Relaxed surfaces of W3Al (Pm-3n)

Miller indices refer to the conventional cell with roughly a = 5.0 Å. A slab's termination, or an adsorbate's site, needn't be the most stable one. Unless it was free, the lattice is the bulk crystal's, which may come from another functional.

A (221) slab (28 Al and 84 W atoms), relaxed in r2SCAN:
112
Lattice="11.1175 0 0 -4.447 13.341 0 0 0 26.3411" pbc="T T F"
Al -1.112 7.032 7.477
W 7.734 5.696 7.552
W 5.634 12.47 7.609
W 7.736 0.234 7.867
W 5.484 6.925 7.854
W -0.668 4.292 8.22
Al 2.118 4.465 8.241
Al 0.047 11.155 8.186
W 5.231 4.406 8.276
W -2.664 10.926 8.314
W 3.051 11.105 8.278
W 9.809 1.52 8.784
W 7.643 8.115 8.764
W 3.189 0.259 9.032
Al 5.576 1.77 9
W 7.788 3.631 9.023
Al 3.408 8.469 9
W 5.595 10.302 8.967
W 1.049 7.03 9.075
W 1.006 2.187 9.521
W -1.205 8.895 9.51
W -3.817 12.622 9.732
W 3.919 5.815 9.846
W -1.64 5.888 9.862
W 1.733 12.501 9.866
Al 6.674 5.917 10.007
Al 4.497 12.589 10.007
W 3.289 2.925 10.229
W 1.112 9.578 10.256
W -1.085 11.74 10.646
W 7.765 1.706 10.691
Al -1.117 3.356 10.745
W 1.089 5.082 10.661
W 5.555 8.386 10.684
Al 7.766 10.051 10.731
W 5.531 3.656 11.103
W 3.334 10.348 11.106
Al 2.234 0.744 11.531
W 5.03 0.727 11.499
W 10.597 0.732 11.532
Al -0.014 7.428 11.544
W 2.796 7.395 11.486
W 8.338 7.418 11.537
W 7.774 4.433 11.95
W 5.569 11.104 11.953
W 1.114 3.162 12.332
Al 3.326 4.802 12.319
W -1.104 9.833 12.336
Al 1.12 11.473 12.321
W 5.529 6.51 12.362
W 3.324 13.173 12.358
W -1.127 5.196 12.775
W -3.332 11.868 12.772
W 3.892 2.231 13.147
W 1.684 8.903 13.147
Al 6.671 2.224 13.171
W 9.449 2.216 13.194
Al 4.447 8.894 13.171
W 7.21 8.885 13.194
W 1.108 5.92 13.569
W -1.097 12.592 13.566
W 1.11 1.285 14.009
W 5.57 4.615 13.983
Al 7.774 6.315 14.021
W -1.119 7.955 14.005
W 3.365 11.278 13.979
Al 5.568 12.986 14.022
W 5.567 0.015 14.391
W 3.325 6.684 14.388
Al -0.011 3.703 14.81
W 2.744 3.715 14.809
W 8.311 3.72 14.842
Al -2.21 10.36 14.797
W 0.556 10.37 14.804
W 6.098 10.393 14.855
W 7.81 0.791 15.238
W 5.56 7.44 15.235
Al 3.34 1.091 15.596
Al 1.128 7.738 15.61
W 5.576 2.741 15.65
W -1.139 6.048 15.695
W 3.339 9.402 15.657
W -3.313 12.706 15.68
W 10.052 1.522 16.112
W 7.782 8.21 16.085
Al 4.397 5.199 16.335
Al 2.22 11.872 16.335
W 7.161 5.287 16.475
W -0.583 11.9 16.479
W 4.975 11.973 16.495
W 1.593 5.166 16.61
W 1.218 2.26 16.82
W -1.018 8.893 16.831
W 5.553 0.816 17.318
Al 7.765 2.677 17.341
W -0.966 4.188 17.309
Al 5.486 9.319 17.341
W -3.273 10.758 17.266
W 3.299 7.486 17.374
W 3.532 2.927 17.557
W 1.251 9.673 17.577
W 0.44 6.863 18.027
W 8.11 0.041 18.065
W 2.892 0.155 18.121
W 5.843 6.683 18.063
Al -4.341 13.323 18.1
Al 8.847 6.633 18.155
W 5.605 4.213 18.474
W 3.41 10.863 18.487
W 3.26 5.318 18.732
W 1.16 12.092 18.789
Al -1.112 10.756 18.865

A (211) slab with H added as an adsorbate (8 Al, 1 H and 24 W atoms), relaxed in r2SCAN with the first 16 atoms held:
33
Lattice="7.0313 0 0 0 8.6116 0 0 0 21.8442" pbc="T T F"
W 2.41 3.691 6.392
W 4.622 7.997 6.392
Al 6.89 2.786 6.529
Al 0.141 7.092 6.529
W 1.99 0.646 6.628
W 5.042 4.952 6.628
W 4.255 2.244 7.24
W 2.776 6.55 7.24
W 6.085 0.691 8.119
W 0.947 4.997 8.119
W 1.729 2.164 8.586
W 5.302 6.47 8.586
Al 3.497 0.036 8.767
Al 3.534 4.342 8.767
W 6.173 3.588 9.177
W 0.859 7.894 9.177
W 4.376 2.16 10.17
W 2.657 6.46 10.168
Al 7.004 1.402 10.577
Al 0.013 5.705 10.582
W 5.243 7.883 10.749
W 1.78 3.578 10.752
W 2.562 0.751 11.21
W 4.456 5.054 11.234
W 6.287 3.499 12.134
W 0.745 7.798 12.099
W 5.5 0.769 12.715
W 1.592 5.116 12.691
Al 3.65 2.951 12.818
Al 3.373 7.29 12.81
W 1.111 2.005 12.943
W 5.901 6.405 12.974
H 6.906 4.768 13.565

A (211) slab with H added as an adsorbate (8 Al, 1 H and 24 W atoms), relaxed in r2SCAN with the first 16 atoms held:
33
Lattice="7.0313 0 0 0 8.6116 0 0 0 21.8442" pbc="T T F"
W 2.41 3.691 6.392
W 4.622 7.997 6.392
Al 6.89 2.786 6.529
Al 0.141 7.092 6.529
W 1.99 0.646 6.628
W 5.042 4.952 6.628
W 4.255 2.244 7.24
W 2.776 6.55 7.24
W 6.085 0.691 8.119
W 0.947 4.997 8.119
W 1.729 2.164 8.586
W 5.302 6.47 8.586
Al 3.497 0.036 8.767
Al 3.534 4.342 8.767
W 6.173 3.588 9.177
W 0.859 7.894 9.177
W 4.365 2.161 10.184
W 2.662 6.458 10.168
Al 6.994 1.394 10.583
Al 0.016 5.713 10.573
W 1.789 3.575 10.739
W 5.233 7.878 10.77
W 2.542 0.744 11.195
W 4.449 5.043 11.245
W 6.327 3.537 12.079
W 0.764 7.786 12.099
W 1.566 5.069 12.702
W 5.537 0.81 12.788
Al 3.655 2.919 12.82
Al 3.375 7.29 12.816
W 1.065 2.046 12.948
W 5.923 6.403 12.945
H 4.462 1.756 13.954

A (211) slab (8 Al and 24 W atoms), relaxed in r2SCAN with the first 16 atoms held:
32
Lattice="7.0313 0 0 0 8.6116 0 0 0 21.8442" pbc="T T F"
W 2.41 3.691 6.392
W 4.622 7.997 6.392
Al 6.89 2.786 6.529
Al 0.141 7.092 6.529
W 1.99 0.646 6.628
W 5.042 4.952 6.628
W 4.255 2.244 7.24
W 2.776 6.55 7.24
W 6.085 0.691 8.119
W 0.947 4.997 8.119
W 1.729 2.164 8.586
W 5.302 6.47 8.586
Al 3.497 0.036 8.767
Al 3.534 4.342 8.767
W 6.173 3.588 9.177
W 0.859 7.894 9.177
W 4.372 2.155 10.167
W 2.658 6.46 10.166
Al 7.012 1.4 10.577
Al 0.019 5.706 10.576
W 1.787 3.577 10.759
W 5.245 7.885 10.759
W 2.57 0.743 11.225
W 4.463 5.051 11.227
W 6.294 3.5 12.103
W 0.739 7.803 12.104
W 5.508 0.786 12.718
W 1.528 5.092 12.716
Al 3.656 2.952 12.81
Al 3.373 7.26 12.815
W 1.103 2.045 12.953
W 5.922 6.359 12.951
